Relaxed structures: MnAgF6

In MnAgF6, every Ag atom was replaced by Cu or Au. Each began in the structure of MnAgF6, and the atoms and the lattice relaxed within its symmetry.

MnAgF6 (R-3), spin-polarized, relaxed in r2SCAN (our DFT code):
{"group": "R-3", "cell": {"a": 5.036, "c": 13.913}, "sites": [["Ag", "3a", 0, 0, 0], ["F", "18f", 0.0016, 0.7074, 0.4246], ["Mn", "3b", 0, 0, 0.5]]}

MnAgF6 (R-3), spin-polarized, relaxed in LDA (SIESTA) (doubtful):
{"group": "R-3", "cell": {"a": 4.804, "c": 13.64}, "sites": [["Ag", "3a", 0, 0, 0], ["F", "18f", 0.0112, 0.3887, 0.0914], ["Mn", "3b", 0, 0, 0.5]]}

MnCuF6 (R-3), spin-polarized, not the ground state, relaxed in PBEsol (our DFT code):
{"group": "R-3", "cell": {"a": 4.966, "c": 13.116}, "sites": [["Cu", "3a", 0, 0, 0], ["F", "18f", 0.017, 0.6279, 0.2467], ["Mn", "3b", 0, 0, 0.5]]}

MnAuF6 (R-3), spin-polarized, relaxed in r2SCAN (our DFT code) (doubtful: two programs disagree under PBEsol):
{"group": "R-3", "cell": {"a": 5.053, "c": 14.156}, "sites": [["Au", "3a", 0, 0, 0], ["F", "18f", 0.0019, 0.7069, 0.4253], ["Mn", "3b", 0, 0, 0.5]]}

MnAuF6 (R-3), spin-polarized, relaxed in PBEsol (our DFT code) (doubtful: two programs disagree under PBEsol):
{"group": "R-3", "cell": {"a": 5.086, "c": 14.061}, "sites": [["Au", "3a", 0, 0, 0], ["F", "18f", 0.0013, 0.7086, 0.5747], ["Mn", "3b", 0, 0, 0.5]]}

MnAuF6 (R-3), spin-polarized, relaxed in LDA (SIESTA):
{"group": "R-3", "cell": {"a": 4.828, "c": 13.671}, "sites": [["Au", "3a", 0, 0, 0], ["F", "18f", 0.0093, 0.3899, 0.0911], ["Mn", "3b", 0, 0, 0.5]]}

MnCuF6 (R-3), held on the lattice of MnAgF6, spin-polarized, relaxed in r2SCAN (our DFT code):
{"group": "R-3", "cell": {"a": 5.037, "c": 13.913}, "sites": [["Cu", "3a", 0, 0, 0], ["F", "18f", 0.0133, 0.5997, 0.2444], ["Mn", "3b", 0, 0, 0.5]]}

MnCuF6 (R-3), held on the lattice of MnAgF6, spin-polarized, relaxed in PBEsol (our DFT code):
{"group": "R-3", "cell": {"a": 5.04, "c": 13.962}, "sites": [["Cu", "3a", 0, 0, 0], ["F", "18f", 0.0125, 0.4158, 0.2443], ["Mn", "3b", 0, 0, 0.5]]}

MnCuF6 (R-3), held on the lattice of MnAgF6, spin-polarized, relaxed in LDA (SIESTA) (doubtful):
{"group": "R-3", "cell": {"a": 4.804, "c": 13.638}, "sites": [["Cu", "3a", 0, 0, 0], ["F", "18f", 0.0187, 0.6455, 0.2442], ["Mn", "3b", 0, 0, 0.5]]}
